Relaxed structures from a DFT study of GeCl4 adsorbed on bare TiN(100)

They can include metastable forms and reference structures, such as a clean host or a free molecule. Learned potentials proposed many of the starting structures, and made any amorphous part.

A slab (Cl4GeN52Ti52), relaxed in rev-vdW-DF2 with the first 52 atoms held:
109
Lattice="10.7851 0 0 0 10.7851 0 0 0 27.0378" pbc="T T F"
N 0 0 5.007
Ti 2.074 0.415 5.007
N 4.148 0.829 5.007
Ti 6.222 1.245 5.007
N 8.297 1.659 5.007
Ti 10.37 2.074 5.007
N 1.659 2.489 5.007
Ti 3.733 2.904 5.007
N 5.807 3.319 5.007
Ti 7.881 3.733 5.007
N 9.955 4.148 5.007
Ti 1.245 4.563 5.007
N 3.319 4.978 5.007
Ti 5.393 5.393 5.007
N 7.466 5.807 5.007
Ti 9.54 6.222 5.007
N 0.829 6.637 5.007
Ti 2.904 7.052 5.007
N 4.978 7.466 5.007
Ti 7.052 7.881 5.007
N 9.126 8.297 5.007
Ti 0.415 8.711 5.007
N 2.489 9.126 5.007
Ti 4.563 9.54 5.007
N 6.637 9.955 5.007
Ti 8.711 10.37 5.007
Ti 0 0 7.122
N 2.074 0.415 7.122
Ti 4.148 0.829 7.122
N 6.222 1.245 7.122
Ti 8.297 1.659 7.122
N 10.37 2.074 7.122
Ti 1.659 2.489 7.122
N 3.733 2.904 7.122
Ti 5.807 3.319 7.122
N 7.881 3.733 7.122
Ti 9.955 4.148 7.122
N 1.245 4.563 7.122
Ti 3.319 4.978 7.122
N 5.393 5.393 7.122
Ti 7.466 5.807 7.122
N 9.54 6.222 7.122
Ti 0.829 6.637 7.122
N 2.904 7.052 7.122
Ti 4.978 7.466 7.122
N 7.052 7.881 7.122
Ti 9.126 8.297 7.122
N 0.415 8.711 7.122
Ti 2.489 9.126 7.122
N 4.563 9.54 7.122
Ti 6.637 9.955 7.122
N 8.711 10.37 7.122
N 0 0 9.25
Ti 2.073 0.42 9.23
Ti 6.218 1.262 9.231
Ti 10.365 2.073 9.23
Ti 3.747 2.93 9.235
Ti 7.855 3.747 9.235
Ti 1.262 4.567 9.23
Ti 9.522 6.218 9.231
Ti 2.93 7.037 9.235
Ti 7.037 7.855 9.235
Ti 0.42 8.712 9.23
Ti 4.567 9.522 9.231
Ti 8.712 10.365 9.23
N 4.148 0.832 9.252
N 8.293 1.663 9.252
N 1.663 2.492 9.252
N 5.804 3.324 9.269
N 9.953 4.148 9.252
N 3.324 4.981 9.269
Ti 5.393 5.393 9.285
N 7.461 5.804 9.269
N 0.832 6.637 9.252
N 4.981 7.461 9.269
N 9.122 8.293 9.253
N 2.492 9.122 9.252
N 6.637 9.953 9.252
Ti 0 0 11.245
Ti 4.147 0.83 11.241
Ti 8.295 1.658 11.244
Ti 1.658 2.49 11.244
Ti 9.955 4.147 11.241
Ti 0.83 6.638 11.241
Ti 9.127 8.295 11.244
Ti 2.49 9.127 11.244
Ti 6.638 9.955 11.241
N 6.226 1.224 11.348
N 3.721 2.888 11.338
N 7.897 3.721 11.338
N 1.224 4.559 11.348
N 9.561 6.226 11.348
N 2.888 7.064 11.338
N 7.064 7.897 11.338
N 4.559 9.561 11.348
N 2.072 0.416 11.387
N 10.368 2.072 11.387
Ti 5.807 3.308 11.368
Ti 3.307 4.978 11.368
N 5.392 5.392 11.395
Ti 7.477 5.807 11.369
Ti 4.978 7.477 11.369
N 0.416 8.713 11.387
N 8.713 10.368 11.387
Cl 5.853 3.08 13.866
Cl 3.08 4.931 13.866
Cl 7.703 5.852 13.866
Cl 4.932 7.703 13.866
Ge 5.391 5.391 14.786

A slab (Cl4GeN52Ti52), relaxed in vdW-DF2 with the first 52 atoms held:
109
Lattice="11.0371 0 0 0 11.0371 0 0 0 27.6696" pbc="T T F"
N 0 0 5.124
Ti 2.122 0.424 5.124
N 4.245 0.849 5.124
Ti 6.367 1.274 5.124
N 8.491 1.698 5.124
Ti 10.613 2.122 5.124
N 1.698 2.547 5.124
Ti 3.821 2.972 5.124
N 5.943 3.396 5.124
Ti 8.065 3.821 5.124
N 10.188 4.245 5.124
Ti 1.274 4.67 5.124
N 3.396 5.094 5.124
Ti 5.519 5.519 5.124
N 7.641 5.943 5.124
Ti 9.763 6.367 5.124
N 0.849 6.792 5.124
Ti 2.972 7.217 5.124
N 5.094 7.641 5.124
Ti 7.217 8.065 5.124
N 9.339 8.491 5.124
Ti 0.424 8.915 5.124
N 2.547 9.339 5.124
Ti 4.67 9.763 5.124
N 6.792 10.188 5.124
Ti 8.915 10.613 5.124
Ti 0 0 7.288
N 2.122 0.424 7.288
Ti 4.245 0.849 7.288
N 6.367 1.274 7.288
Ti 8.491 1.698 7.288
N 10.613 2.122 7.288
Ti 1.698 2.547 7.288
N 3.821 2.972 7.288
Ti 5.943 3.396 7.288
N 8.065 3.821 7.288
Ti 10.188 4.245 7.288
N 1.274 4.67 7.288
Ti 3.396 5.094 7.288
N 5.519 5.519 7.288
Ti 7.641 5.943 7.288
N 9.763 6.367 7.288
Ti 0.849 6.792 7.288
N 2.972 7.217 7.288
Ti 5.094 7.641 7.288
N 7.217 8.065 7.288
Ti 9.339 8.491 7.288
N 0.424 8.915 7.288
Ti 2.547 9.339 7.288
N 4.67 9.763 7.288
Ti 6.792 10.188 7.288
N 8.915 10.613 7.288
Ti 2.122 0.431 9.445
Ti 10.605 2.122 9.445
Ti 0.431 8.915 9.445
Ti 8.915 10.606 9.445
N 0 0 9.475
N 4.245 0.851 9.478
Ti 6.363 1.298 9.451
N 8.486 1.702 9.478
N 1.702 2.551 9.478
Ti 3.841 3.008 9.461
N 5.94 3.403 9.497
Ti 8.029 3.841 9.462
N 10.186 4.245 9.478
Ti 1.298 4.674 9.451
N 3.403 5.098 9.496
Ti 5.519 5.519 9.526
N 7.634 5.94 9.497
Ti 9.739 6.363 9.451
N 0.851 6.792 9.478
Ti 3.008 7.196 9.462
N 5.098 7.634 9.497
Ti 7.196 8.029 9.462
N 9.335 8.486 9.478
N 2.551 9.335 9.478
Ti 4.674 9.739 9.451
N 6.792 10.186 9.478
Ti 0 0 11.512
Ti 4.242 0.844 11.507
Ti 8.493 1.697 11.511
Ti 1.697 2.543 11.511
Ti 10.193 4.242 11.507
Ti 0.844 6.795 11.507
Ti 9.34 8.494 11.511
Ti 2.543 9.34 11.511
Ti 6.795 10.193 11.507
N 2.12 0.424 11.64
N 6.372 1.251 11.602
N 10.612 2.12 11.64
N 3.807 2.953 11.595
N 8.084 3.807 11.596
N 1.251 4.665 11.602
N 9.786 6.372 11.602
N 2.953 7.23 11.596
N 7.23 8.084 11.596
N 0.424 8.917 11.64
N 4.664 9.786 11.602
N 8.917 10.612 11.64
Ti 5.943 3.377 11.658
Ti 3.377 5.094 11.658
N 5.519 5.519 11.657
Ti 7.66 5.943 11.658
Ti 5.094 7.66 11.658
Cl 5.992 3.136 14.22
Cl 3.137 5.045 14.22
Cl 7.902 5.992 14.221
Cl 5.045 7.902 14.22
Ge 5.52 5.52 15.166
